Relaxed structures from a DFT study of interstitial H at the Σ11 (113)[1-10] symmetric tilt grain boundary in L12 Al3Sc

They can include metastable forms and reference structures, such as a clean host or a free molecule. Learned potentials proposed many of the starting structures, and made any amorphous part.

A periodic cell (Al132HSc44), relaxed in r2SCAN with the first 24 atoms held:
177
Lattice="11.5587 0 0 -2.8897 9.5839 0 0 0 27.6791" pbc="T T T"
Al 4.335 4.705 0
Al 10.114 4.705 0
Sc 1.445 4.833 0
Sc 7.224 4.833 0
Al 0.033 9.565 0
Al 2.856 9.565 0
Al 5.812 9.565 0
Al 8.636 9.565 0
Al -0.01 2.573 1.354
Al 2.9 2.573 1.354
Al 5.769 2.573 1.354
Al 8.679 2.573 1.354
Al 1.445 7.404 1.386
Al 7.224 7.404 1.386
Sc -1.445 7.397 1.471
Sc 4.335 7.397 1.471
Sc -1.445 7.397 26.208
Sc 4.335 7.397 26.208
Al -0.01 2.573 26.325
Al 2.9 2.573 26.325
Al 5.769 2.573 26.325
Al 8.679 2.573 26.325
Al 1.445 7.404 26.293
Al 7.224 7.404 26.293
Sc 4.338 0.412 2.614
Sc 10.117 0.412 2.614
Al 1.449 0.466 2.557
Al 7.228 0.466 2.557
Al 0.012 5.19 2.551
Al 2.886 5.19 2.552
Al 5.791 5.19 2.552
Al 8.665 5.19 2.552
Sc 1.451 3.049 3.833
Sc 7.23 3.048 3.832
Al 4.341 3.05 3.808
Al 10.12 3.05 3.807
Al 0.008 7.845 3.85
Al 5.788 7.845 3.85
Al 2.892 7.845 3.851
Al 8.672 7.845 3.851
Sc -1.436 5.662 5.038
Al 1.454 5.667 5.047
Sc 4.344 5.662 5.038
Al 7.233 5.667 5.047
Al 0.012 0.876 5.065
Al 2.894 0.876 5.066
Al 5.791 0.876 5.064
Al 8.674 0.876 5.065
Al 0.01 3.495 6.3
Al 2.902 3.495 6.301
Al 5.789 3.494 6.3
Al 8.682 3.494 6.3
Al -1.434 8.275 6.31
Sc 1.455 8.282 6.301
Al 4.345 8.274 6.309
Sc 7.234 8.281 6.302
Sc 1.459 1.311 7.531
Al 4.348 1.318 7.52
Sc 7.238 1.311 7.528
Al 10.128 1.317 7.52
Al 0.011 6.099 7.531
Al 2.904 6.098 7.53
Al 5.792 6.097 7.531
Al 8.684 6.099 7.532
Al 1.463 3.926 8.784
Sc 4.351 3.931 8.793
Al 7.242 3.923 8.788
Sc 10.131 3.93 8.791
Al 0.016 8.717 8.765
Al 2.899 8.716 8.763
Al 5.796 8.715 8.764
Al 8.68 8.716 8.767
Al 0.023 1.749 9.979
Al 2.909 1.747 9.987
Al 5.799 1.745 9.975
Al 8.691 1.742 9.976
Al -1.428 6.543 10.024
Sc 1.462 6.545 10.001
Al 4.351 6.539 10.023
Sc 7.239 6.545 10
Sc -1.435 9.182 11.221
Sc 4.346 9.171 11.211
Al 0.033 4.406 11.275
Al 2.907 4.398 11.282
Al 5.811 4.405 11.286
Al 8.684 4.402 11.278
Al 1.458 9.128 11.27
Al 7.237 9.125 11.279
Al 1.489 2.191 12.447
Sc 4.379 2.191 12.37
Al 7.267 2.183 12.393
Sc 10.158 2.198 12.36
Al 0.008 7.027 12.481
Al 2.918 7.004 12.48
Al 5.786 7.014 12.483
Al 8.688 7.011 12.48
Al 0.023 0.031 13.844
Al 2.845 0.023 13.835
Al 8.631 0.015 13.826
Sc 1.456 4.764 13.835
Al -1.406 4.923 13.782
Al 4.347 4.887 13.833
Al 2.898 9.564 13.823
Sc 7.259 4.716 13.87
H 8.346 3.414 15.08
Al 7.087 2.063 15.15
Al 1.379 2.194 15.216
Al -0.017 7.021 15.194
Al 2.891 7.019 15.19
Al 5.762 7.014 15.19
Al 8.677 7.027 15.19
Sc 4.276 2.201 15.311
Sc 10.014 2.229 15.316
Al -0.01 4.409 16.389
Al 2.858 4.407 16.401
Al 5.754 4.397 16.404
Al 1.431 9.13 16.399
Al 7.21 9.129 16.389
Al 8.693 4.498 16.488
Sc -1.454 9.185 16.456
Sc 4.324 9.174 16.458
Al -0.021 1.748 17.687
Al 8.64 1.734 17.716
Al 2.86 1.751 17.697
Al 5.763 1.752 17.694
Sc 1.435 6.548 17.675
Al 4.32 6.539 17.652
Sc 7.209 6.546 17.672
Al -1.442 6.572 17.678
Al 1.427 3.927 18.891
Sc 4.315 3.928 18.885
Al 7.2 3.918 18.895
Sc 10.1 3.926 18.885
Al -0.007 8.723 18.914
Al 2.872 8.717 18.913
Al 5.768 8.715 18.912
Al 8.651 8.721 18.908
Sc 1.43 1.312 20.147
Al -0.011 6.1 20.148
Al 2.878 6.099 20.148
Al 5.764 6.096 20.146
Al 8.656 6.095 20.147
Al 4.319 1.317 20.157
Sc 7.207 1.31 20.15
Al 10.098 1.315 20.155
Al -0.013 3.494 21.378
Al 2.879 3.494 21.379
Al 5.766 3.495 21.378
Al 8.658 3.493 21.379
Al -1.455 8.275 21.366
Sc 1.435 8.281 21.378
Al 4.324 8.273 21.368
Sc 7.214 8.279 21.374
Al -0.005 0.875 22.613
Al 2.878 0.876 22.613
Al 5.773 0.876 22.614
Al 8.658 0.875 22.613
Sc -1.454 5.661 22.64
Al 1.436 5.667 22.632
Sc 4.325 5.661 22.641
Al 7.215 5.666 22.632
Sc 1.439 3.049 23.845
Sc 7.218 3.048 23.847
Al -0.004 7.845 23.827
Al 2.882 7.845 23.829
Al 5.776 7.845 23.826
Al 8.661 7.843 23.827
Al 4.328 3.05 23.871
Al 10.107 3.05 23.871
Sc 4.331 0.412 25.064
Sc 10.11 0.412 25.064
Al 1.441 0.467 25.123
Al 7.221 0.466 25.123
Al 0.004 5.189 25.126
Al 2.877 5.191 25.128
Al 5.783 5.189 25.126
Al 8.656 5.191 25.128

A slab (Al132HSc44), relaxed in r2SCAN with the first 24 atoms held:
177
Lattice="11.5587 0 0 -2.8897 9.5839 0 0 0 39.16" pbc="T T F"
Sc -1.445 7.403 18.724
Sc 4.334 7.403 18.724
Al -0.007 2.579 18.839
Al 2.896 2.579 18.839
Al 5.773 2.579 18.839
Al 8.675 2.579 18.839
Al 1.444 7.412 18.81
Al 7.224 7.412 18.81
Al 4.334 4.71 20.189
Al 10.114 4.71 20.189
Sc 1.444 4.84 20.193
Sc 7.224 4.84 20.193
Al 0.034 9.574 20.193
Al 2.855 9.574 20.193
Al 5.814 9.574 20.193
Al 8.635 9.574 20.193
Al -0.008 2.581 21.546
Al 2.897 2.581 21.546
Al 5.772 2.581 21.546
Al 8.677 2.581 21.546
Al 1.444 7.412 21.581
Al 7.224 7.412 21.581
Sc -1.445 7.401 21.663
Sc 4.334 7.401 21.663
Sc 1.446 4.726 6.496
Sc 7.226 4.726 6.496
Al -1.443 4.981 6.549
Al 4.336 4.981 6.549
Al 0.082 9.554 6.59
Al 2.809 9.555 6.588
Al 5.862 9.553 6.59
Al 8.589 9.555 6.589
Al 1.446 2.102 7.558
Al 7.225 2.102 7.559
Al 0.027 6.99 7.622
Al 2.866 6.989 7.621
Al 5.806 6.99 7.622
Al 8.645 6.989 7.621
Sc 4.336 2.242 7.658
Sc 10.115 2.242 7.658
Al 0 4.362 8.935
Al 2.891 4.363 8.937
Al 5.779 4.362 8.935
Al 8.671 4.363 8.937
Sc -1.444 9.12 8.987
Sc 4.335 9.12 8.987
Al 1.446 9.152 8.991
Al 7.225 9.152 8.991
Al 0.013 1.757 10.15
Al 2.878 1.757 10.149
Al 5.792 1.757 10.15
Al 8.658 1.757 10.149
Al -1.444 6.511 10.122
Al 4.335 6.511 10.122
Sc 1.446 6.518 10.215
Sc 7.225 6.518 10.216
Al 1.446 3.926 11.432
Sc 4.335 3.927 11.419
Al 7.225 3.926 11.432
Sc 10.115 3.927 11.419
Al -0.005 8.704 11.428
Al 2.897 8.704 11.428
Al 5.775 8.704 11.428
Al 8.676 8.704 11.428
Sc 1.446 1.317 12.644
Al 4.335 1.311 12.64
Sc 7.225 1.317 12.644
Al 10.115 1.311 12.64
Al -0.005 6.097 12.665
Al 2.897 6.098 12.665
Al 5.774 6.097 12.665
Al 8.676 6.098 12.665
Al -0.003 3.49 13.894
Al 2.894 3.49 13.893
Al 5.776 3.49 13.894
Al 8.673 3.49 13.893
Al -1.444 8.282 13.895
Sc 1.445 8.286 13.885
Al 4.335 8.282 13.895
Sc 7.224 8.286 13.885
Al 0.002 0.882 15.119
Al 2.887 0.882 15.119
Al 5.781 0.882 15.119
Al 8.667 0.882 15.119
Al 1.445 5.669 15.14
Al 7.225 5.669 15.141
Sc -1.444 5.662 15.163
Sc 4.335 5.662 15.162
Al 0.002 7.85 16.342
Al 2.887 7.85 16.342
Al 5.782 7.85 16.343
Al 8.666 7.85 16.342
Sc 1.445 3.052 16.358
Al 4.335 3.051 16.385
Sc 7.224 3.052 16.358
Al 10.114 3.052 16.385
Sc 4.334 0.418 17.575
Sc 10.114 0.419 17.575
Al 1.445 0.47 17.633
Al 7.224 0.47 17.634
Al 0.01 5.196 17.64
Al 2.88 5.196 17.641
Al 5.789 5.196 17.64
Al 8.659 5.196 17.641
Al 0.008 5.197 22.747
Al 2.878 5.197 22.742
Al 5.788 5.196 22.744
Al 8.659 5.197 22.745
Sc 4.334 0.419 22.806
Sc 10.114 0.421 22.809
Al 1.444 0.47 22.752
Al 7.224 0.471 22.754
Sc 1.442 3.052 24.022
Al 4.333 3.052 24.003
Sc 7.224 3.052 24.023
Al 10.113 3.055 24.009
Al -0.001 7.855 24.05
Al 2.886 7.853 24.047
Al 5.78 7.855 24.048
Al 8.668 7.852 24.048
Sc -1.448 5.668 25.236
Al 1.44 5.675 25.228
Sc 4.331 5.667 25.224
Al 7.222 5.673 25.229
Al 0.006 0.881 25.263
Al 2.886 0.879 25.262
Al 5.784 0.878 25.262
Al 8.666 0.882 25.267
Al -0.003 3.492 26.498
Al 2.88 3.494 26.483
Al 5.781 3.492 26.485
Al 8.665 3.493 26.496
Al -1.443 8.28 26.521
Sc 1.442 8.289 26.509
Al 4.335 8.282 26.512
Sc 7.23 8.289 26.503
Sc 1.454 1.32 27.737
Al 4.331 1.319 27.711
Sc 7.22 1.318 27.749
Al 10.118 1.321 27.717
Al 0.003 6.087 27.724
Al 2.878 6.091 27.709
Al 5.788 6.091 27.704
Al 8.665 6.088 27.723
Sc 4.324 3.91 28.911
Al 1.438 3.907 29.029
Al 7.212 3.912 29.025
Sc 10.101 3.905 28.972
Al 0.013 8.731 29.004
Al 2.872 8.729 28.991
Al 5.795 8.717 28.972
Al 8.662 8.737 28.998
Al 4.337 6.542 30.136
Al 8.707 1.709 30.184
Al 0.022 1.759 30.213
Al 2.903 1.761 30.232
Al 5.773 1.76 30.224
Sc 1.447 6.515 30.173
Sc 7.229 6.523 30.159
Al -1.443 6.557 30.162
Al 5.74 4.411 31.449
Sc 4.35 9.188 31.424
Al -0.017 4.389 31.543
Al 2.91 4.381 31.513
Sc -1.442 9.224 31.493
Al 8.683 4.422 31.587
Al 1.454 9.088 31.611
Al 7.229 9.078 31.591
Al 2.992 6.947 32.547
Sc 10.122 2.121 32.635
Al 1.439 2.372 32.608
Al 7.203 2.393 32.565
Al 5.707 6.947 32.554
Al -0.083 6.955 32.565
Al 8.749 6.973 32.573
Sc 4.367 2.15 32.677
H 6.055 2.26 33.809

A slab (Al132HSc44), relaxed in r2SCAN with the first 24 atoms held:
177
Lattice="11.5587 0 0 -2.8897 9.5839 0 0 0 39.16" pbc="T T F"
Sc -1.445 7.403 18.724
Sc 4.334 7.403 18.724
Al -0.007 2.579 18.839
Al 2.896 2.579 18.839
Al 5.773 2.579 18.839
Al 8.675 2.579 18.839
Al 1.444 7.412 18.81
Al 7.224 7.412 18.81
Al 4.334 4.71 20.189
Al 10.114 4.71 20.189
Sc 1.444 4.84 20.193
Sc 7.224 4.84 20.193
Al 0.034 9.574 20.193
Al 2.855 9.574 20.193
Al 5.814 9.574 20.193
Al 8.635 9.574 20.193
Al -0.008 2.581 21.546
Al 2.897 2.581 21.546
Al 5.772 2.581 21.546
Al 8.677 2.581 21.546
Al 1.444 7.412 21.581
Al 7.224 7.412 21.581
Sc -1.445 7.401 21.663
Sc 4.334 7.401 21.663
H 6.251 2.783 6.468
Sc 1.428 4.726 6.499
Sc 7.166 4.67 6.528
Al -1.464 4.974 6.541
Al 4.314 5.007 6.56
Al 2.799 9.423 6.575
Al 8.605 9.541 6.581
Al 0.089 9.561 6.583
Al 5.876 9.565 6.567
Al 1.481 2.104 7.556
Al 7.326 2.068 7.649
Sc 4.418 2.259 7.599
Al 0.016 6.99 7.622
Al 5.801 7.004 7.617
Al 8.633 6.974 7.629
Sc 10.146 2.238 7.668
Al 2.854 6.964 7.664
Al 2.893 4.347 8.936
Al -0.004 4.367 8.938
Al 8.653 4.355 8.941
Al 5.765 4.397 8.986
Sc -1.447 9.118 8.986
Sc 4.326 9.134 8.976
Al 1.441 9.153 8.991
Al 7.225 9.157 8.985
Al 2.9 1.757 10.135
Al 5.793 1.772 10.144
Al -1.448 6.515 10.127
Al 4.329 6.518 10.127
Al 8.688 1.748 10.181
Al 0.029 1.762 10.152
Sc 1.438 6.513 10.223
Sc 7.227 6.536 10.227
Al 1.448 3.926 11.433
Sc 4.332 3.933 11.434
Al 7.224 3.936 11.438
Sc 10.119 3.931 11.421
Al -0.004 8.709 11.427
Al 2.891 8.711 11.425
Al 5.775 8.713 11.428
Al 8.679 8.712 11.431
Sc 1.45 1.321 12.643
Al 4.336 1.313 12.639
Sc 7.223 1.319 12.643
Al 10.119 1.316 12.646
Al -0.004 6.099 12.67
Al 2.894 6.102 12.669
Al 5.774 6.105 12.67
Al 8.678 6.103 12.669
Al -0.003 3.491 13.896
Al 2.894 3.491 13.897
Al 5.778 3.492 13.897
Al 8.675 3.493 13.896
Al -1.443 8.286 13.896
Sc 1.447 8.29 13.884
Al 4.335 8.286 13.896
Sc 7.225 8.29 13.886
Al 0.004 0.884 15.121
Al 2.888 0.882 15.12
Al 5.782 0.883 15.12
Al 8.667 0.884 15.119
Al 1.445 5.671 15.142
Al 7.226 5.671 15.143
Sc -1.444 5.664 15.164
Sc 4.336 5.665 15.161
Al 0.003 7.851 16.343
Al 2.887 7.851 16.343
Al 5.782 7.851 16.343
Al 8.667 7.851 16.343
Sc 1.446 3.052 16.359
Al 4.336 3.053 16.387
Sc 7.225 3.053 16.358
Al 10.115 3.053 16.386
Sc 4.334 0.418 17.577
Sc 10.114 0.419 17.576
Al 1.445 0.47 17.634
Al 7.224 0.47 17.634
Al 0.01 5.196 17.641
Al 2.88 5.196 17.641
Al 5.79 5.196 17.64
Al 8.659 5.197 17.641
Al 0.009 5.196 22.746
Al 2.879 5.197 22.745
Al 5.788 5.197 22.746
Al 8.659 5.197 22.745
Sc 4.334 0.419 22.806
Sc 10.114 0.419 22.807
Al 1.444 0.47 22.753
Al 7.224 0.47 22.754
Sc 1.444 3.051 24.02
Al 4.334 3.053 24.006
Sc 7.224 3.051 24.02
Al 10.114 3.053 24.006
Al 8.667 7.854 24.05
Al 0.001 7.854 24.05
Al 2.887 7.854 24.05
Al 5.78 7.854 24.05
Sc -1.446 5.668 25.231
Al 1.444 5.674 25.228
Sc 4.334 5.668 25.231
Al 7.223 5.674 25.229
Al 0.003 0.88 25.263
Al 2.885 0.88 25.263
Al 5.782 0.88 25.263
Al 8.665 0.88 25.263
Al 0.004 3.493 26.49
Al 2.884 3.493 26.49
Al 5.783 3.493 26.49
Al 8.663 3.493 26.49
Al -1.445 8.279 26.522
Sc 1.444 8.291 26.511
Al 4.334 8.279 26.522
Sc 7.223 8.291 26.511
Sc 1.444 1.318 27.739
Al 4.333 1.319 27.719
Sc 7.223 1.318 27.739
Al 10.113 1.319 27.719
Al 0.006 6.089 27.718
Al 2.882 6.089 27.717
Al 5.786 6.089 27.718
Al 8.661 6.089 27.717
Sc 4.333 3.908 28.937
Sc 10.112 3.908 28.937
Al 1.443 3.902 29.03
Al 7.223 3.902 29.03
Al 0.011 8.73 29.002
Al 2.876 8.73 29.004
Al 5.79 8.73 29.002
Al 8.655 8.73 29.004
Al -0.002 1.754 30.218
Al 2.888 1.753 30.219
Al 5.777 1.754 30.218
Al 8.667 1.753 30.219
Al -1.446 6.541 30.157
Sc 1.443 6.51 30.168
Al 4.333 6.541 30.157
Sc 7.223 6.51 30.168
Al -0.026 4.38 31.531
Al 2.913 4.381 31.531
Al 5.753 4.38 31.531
Al 8.692 4.381 31.531
Sc -1.446 9.216 31.492
Sc 4.333 9.216 31.492
Al 1.443 9.075 31.6
Al 7.222 9.075 31.6
Al 1.443 2.37 32.603
Al 7.223 2.37 32.603
Al -0.084 6.944 32.563
Al 2.97 6.943 32.561
Al 5.694 6.944 32.563
Al 8.751 6.943 32.561
Sc 4.332 2.117 32.66
Sc 10.112 2.117 32.66

A slab (Al132HSc44), relaxed in r2SCAN with the first 24 atoms held:
177
Lattice="11.5587 0 0 -2.8897 9.5839 0 0 0 39.16" pbc="T T F"
Sc -1.445 7.403 18.724
Sc 4.334 7.403 18.724
Al -0.007 2.579 18.839
Al 2.896 2.579 18.839
Al 5.773 2.579 18.839
Al 8.675 2.579 18.839
Al 1.444 7.412 18.81
Al 7.224 7.412 18.81
Al 4.334 4.71 20.189
Al 10.114 4.71 20.189
Sc 1.444 4.84 20.193
Sc 7.224 4.84 20.193
Al 0.034 9.574 20.193
Al 2.855 9.574 20.193
Al 5.814 9.574 20.193
Al 8.635 9.574 20.193
Al -0.008 2.581 21.546
Al 2.897 2.581 21.546
Al 5.772 2.581 21.546
Al 8.677 2.581 21.546
Al 1.444 7.412 21.581
Al 7.224 7.412 21.581
Sc -1.445 7.401 21.663
Sc 4.334 7.401 21.663
H 4.336 9.496 5.341
Sc 1.453 4.741 6.488
Sc 7.217 4.731 6.497
Al -1.444 4.958 6.541
Al 2.961 9.579 6.514
Al 5.709 9.579 6.514
Al 4.337 4.981 6.553
Al 0.162 9.528 6.575
Al 8.512 9.529 6.574
Al 1.447 2.085 7.502
Al 0.019 6.987 7.606
Al 2.879 7.025 7.616
Al 5.795 7.022 7.619
Al 8.65 6.985 7.609
Al 7.224 2.12 7.67
Sc 4.346 2.227 7.65
Sc 10.105 2.223 7.653
Al 0.003 4.359 8.921
Al 2.894 4.362 8.925
Al 5.771 4.366 8.932
Al 8.673 4.365 8.931
Sc -1.443 9.131 8.952
Sc 4.336 9.131 9.043
Al 1.452 9.162 9.006
Al 7.219 9.159 9.007
Al 0.018 1.763 10.145
Al 2.873 1.765 10.143
Al -1.442 6.518 10.106
Al 4.334 6.508 10.123
Al 5.785 1.761 10.162
Al 8.666 1.759 10.163
Sc 1.451 6.527 10.201
Sc 7.22 6.527 10.204
Al 1.446 3.929 11.426
Sc 4.332 3.927 11.418
Al 7.225 3.929 11.43
Sc 10.118 3.93 11.415
Al -0.007 8.711 11.415
Al 2.893 8.705 11.445
Al 5.779 8.705 11.446
Al 8.68 8.712 11.415
Sc 1.445 1.324 12.649
Al 4.33 1.314 12.643
Al 10.12 1.314 12.643
Sc 7.225 1.318 12.652
Al -0.005 6.104 12.655
Al 2.894 6.1 12.663
Al 5.776 6.098 12.662
Al 8.677 6.103 12.656
Al -0.002 3.495 13.893
Al 2.893 3.494 13.894
Al 5.775 3.493 13.894
Al 8.675 3.493 13.892
Al -1.444 8.285 13.889
Sc 1.441 8.29 13.887
Al 4.335 8.284 13.901
Sc 7.229 8.288 13.886
Al 0.002 0.885 15.12
Al 2.887 0.885 15.12
Al 5.779 0.884 15.123
Al 8.669 0.884 15.122
Al 1.445 5.67 15.139
Al 7.225 5.668 15.138
Sc -1.444 5.665 15.157
Sc 4.335 5.663 15.162
Al 2.886 7.85 16.343
Al 5.782 7.85 16.343
Al 0.002 7.851 16.342
Al 8.667 7.85 16.342
Sc 1.445 3.054 16.358
Al 4.335 3.053 16.387
Sc 7.225 3.054 16.358
Al 10.114 3.054 16.386
Sc 4.334 0.418 17.577
Sc 10.113 0.418 17.577
Al 1.445 0.47 17.632
Al 7.224 0.471 17.634
Al 0.009 5.197 17.639
Al 2.88 5.197 17.641
Al 5.789 5.196 17.64
Al 8.659 5.197 17.64
Al 0.01 5.197 22.746
Al 2.88 5.197 22.745
Al 5.789 5.197 22.746
Al 8.659 5.197 22.745
Sc 4.334 0.419 22.807
Sc 10.114 0.419 22.807
Al 1.445 0.47 22.754
Al 7.224 0.47 22.754
Sc 1.445 3.051 24.02
Al 4.335 3.053 24.006
Sc 7.224 3.051 24.02
Al 10.114 3.053 24.007
Al 0.001 7.854 24.051
Al 2.888 7.854 24.05
Al 5.78 7.854 24.05
Al 8.667 7.854 24.05
Sc -1.445 5.668 25.232
Al 1.445 5.673 25.229
Sc 4.335 5.668 25.232
Al 7.224 5.674 25.229
Al 0.004 0.879 25.263
Al 2.886 0.879 25.263
Al 5.783 0.879 25.263
Al 8.665 0.879 25.263
Al 0.005 3.493 26.49
Al 2.885 3.493 26.49
Al 5.784 3.493 26.49
Al 8.665 3.493 26.49
Al -1.445 8.278 26.523
Sc 1.445 8.291 26.511
Al 4.335 8.278 26.523
Sc 7.224 8.291 26.511
Sc 1.445 1.318 27.739
Al 4.334 1.319 27.719
Sc 7.224 1.318 27.739
Al 10.114 1.319 27.719
Al 0.007 6.089 27.718
Al 2.883 6.089 27.717
Al 5.787 6.089 27.718
Al 8.663 6.089 27.718
Sc 4.334 3.908 28.937
Sc 10.113 3.908 28.937
Al 1.444 3.902 29.03
Al 7.224 3.902 29.03
Al 0.012 8.73 29.002
Al 2.877 8.73 29.004
Al 5.792 8.73 29.003
Al 8.656 8.73 29.004
Al 0 1.754 30.217
Al 2.889 1.753 30.218
Al 5.779 1.754 30.217
Al 8.668 1.753 30.219
Al -1.445 6.541 30.157
Sc 1.445 6.51 30.168
Al 4.334 6.541 30.157
Sc 7.224 6.51 30.168
Al -0.025 4.381 31.531
Al 2.914 4.381 31.531
Al 5.755 4.38 31.532
Al 8.693 4.381 31.531
Sc -1.445 9.216 31.492
Sc 4.334 9.216 31.492
Al 1.445 9.074 31.6
Al 7.224 9.074 31.601
Al 1.445 2.37 32.603
Al 7.224 2.37 32.603
Al -0.083 6.944 32.563
Al 2.972 6.943 32.562
Al 5.696 6.944 32.563
Al 8.752 6.943 32.561
Sc 4.334 2.117 32.658
Sc 10.114 2.117 32.658

A slab (Al132HSc44), relaxed in r2SCAN with the first 24 atoms held:
177
Lattice="11.5587 0 0 -2.8897 9.5839 0 0 0 39.16" pbc="T T F"
Sc -1.445 7.403 18.724
Sc 4.334 7.403 18.724
Al -0.007 2.579 18.839
Al 2.896 2.579 18.839
Al 5.773 2.579 18.839
Al 8.675 2.579 18.839
Al 1.444 7.412 18.81
Al 7.224 7.412 18.81
Al 4.334 4.71 20.189
Al 10.114 4.71 20.189
Sc 1.444 4.84 20.193
Sc 7.224 4.84 20.193
Al 0.034 9.574 20.193
Al 2.855 9.574 20.193
Al 5.814 9.574 20.193
Al 8.635 9.574 20.193
Al -0.008 2.581 21.546
Al 2.897 2.581 21.546
Al 5.772 2.581 21.546
Al 8.677 2.581 21.546
Al 1.444 7.412 21.581
Al 7.224 7.412 21.581
Sc -1.445 7.401 21.663
Sc 4.334 7.401 21.663
H 5.663 5.98 6.066
Sc 1.435 4.724 6.511
Sc 7.207 4.755 6.523
Al 4.284 4.913 6.549
Al 8.759 0 6.592
Al -1.446 4.977 6.554
Al 0.083 9.558 6.587
Al 2.797 9.563 6.582
Al 8.586 9.554 6.596
Al 7.228 2.104 7.537
Al 1.45 2.102 7.563
Al 0.024 6.993 7.618
Al 2.874 6.982 7.616
Al 8.66 6.995 7.636
Sc 4.335 2.242 7.671
Sc 10.124 2.248 7.662
Al 5.831 7.038 7.668
Al -0.011 4.365 8.945
Al 5.763 4.372 8.94
Al 8.668 4.36 8.944
Al 2.864 4.341 8.969
Sc -1.438 9.12 8.987
Sc 4.337 9.114 8.972
Al 1.448 9.154 8.988
Al 7.237 9.174 9.005
Al 5.796 1.757 10.146
Al 8.659 1.757 10.148
Al -1.445 6.514 10.131
Al 4.325 6.516 10.146
Al 2.881 1.748 10.16
Al 0.017 1.761 10.158
Sc 1.448 6.518 10.205
Sc 7.224 6.516 10.209
Al 1.444 3.924 11.434
Sc 4.338 3.927 11.414
Al 7.228 3.928 11.435
Sc 10.111 3.926 11.426
Al -0.003 8.703 11.429
Al 2.896 8.704 11.424
Al 5.773 8.701 11.422
Al 8.678 8.704 11.43
Sc 1.444 1.314 12.65
Al 4.335 1.312 12.641
Sc 7.224 1.316 12.64
Al 10.115 1.312 12.64
Al -0.001 6.097 12.665
Al 2.897 6.1 12.664
Al 5.776 6.097 12.666
Al 8.677 6.1 12.667
Al -0.006 3.488 13.896
Al 2.893 3.493 13.892
Al 5.775 3.491 13.893
Al 8.671 3.491 13.894
Al -1.445 8.281 13.896
Sc 1.445 8.286 13.885
Al 4.334 8.281 13.892
Sc 7.224 8.286 13.883
Al 0.002 0.88 15.121
Al 2.888 0.882 15.12
Al 5.781 0.881 15.118
Al 8.666 0.881 15.117
Al 1.446 5.67 15.142
Al 7.224 5.669 15.141
Sc -1.443 5.662 15.162
Sc 4.335 5.663 15.162
Al 2.887 7.849 16.342
Al 5.782 7.849 16.342
Al 8.666 7.849 16.343
Al 0.002 7.85 16.343
Sc 1.445 3.052 16.357
Al 4.335 3.052 16.385
Sc 7.224 3.051 16.356
Al 10.114 3.052 16.386
Sc 4.334 0.419 17.575
Sc 10.113 0.418 17.576
Al 1.445 0.47 17.633
Al 7.224 0.47 17.633
Al 0.01 5.196 17.64
Al 2.88 5.196 17.641
Al 5.79 5.196 17.64
Al 8.66 5.196 17.641
Al 0.009 5.196 22.746
Al 2.88 5.197 22.745
Al 5.789 5.197 22.746
Al 8.659 5.197 22.745
Sc 4.335 0.419 22.807
Sc 10.114 0.419 22.807
Al 1.445 0.47 22.754
Al 7.224 0.47 22.754
Sc 1.445 3.051 24.02
Al 4.335 3.053 24.006
Sc 7.224 3.051 24.021
Al 10.114 3.053 24.007
Al 0.001 7.854 24.051
Al 2.888 7.854 24.05
Al 5.78 7.854 24.05
Al 8.667 7.854 24.05
Sc -1.445 5.667 25.232
Al 1.445 5.673 25.229
Sc 4.334 5.667 25.232
Al 7.224 5.673 25.229
Al 0.004 0.879 25.263
Al 2.886 0.879 25.264
Al 5.783 0.879 25.263
Al 8.665 0.879 25.264
Al 0.005 3.493 26.49
Al 2.885 3.493 26.49
Al 5.784 3.493 26.49
Al 8.664 3.492 26.49
Al -1.445 8.278 26.523
Sc 1.445 8.29 26.511
Al 4.335 8.278 26.523
Sc 7.224 8.29 26.512
Sc 1.445 1.317 27.739
Al 4.334 1.318 27.719
Sc 7.224 1.317 27.739
Al 10.114 1.318 27.719
Al 0.007 6.088 27.718
Al 2.883 6.088 27.718
Al 5.787 6.088 27.718
Al 8.662 6.088 27.718
Sc 4.334 3.907 28.937
Sc 10.113 3.907 28.937
Al 1.444 3.901 29.031
Al 7.224 3.901 29.031
Al 0.012 8.729 29.003
Al 2.877 8.729 29.004
Al 5.791 8.729 29.003
Al 8.656 8.729 29.004
Al -0.001 1.752 30.218
Al 2.889 1.752 30.22
Al 5.779 1.752 30.218
Al 8.668 1.752 30.22
Al -1.445 6.54 30.158
Sc 1.445 6.508 30.168
Al 4.334 6.54 30.158
Sc 7.224 6.508 30.168
Al -0.025 4.379 31.532
Al 2.914 4.379 31.531
Al 5.754 4.379 31.532
Al 8.693 4.379 31.531
Sc -1.445 9.214 31.493
Sc 4.334 9.214 31.493
Al 1.445 9.073 31.6
Al 7.224 9.073 31.601
Al 1.445 2.369 32.603
Al 7.224 2.369 32.603
Al -0.083 6.943 32.563
Al 2.972 6.942 32.562
Al 5.696 6.942 32.563
Al 8.752 6.942 32.561
Sc 4.334 2.116 32.66
Sc 10.113 2.116 32.66
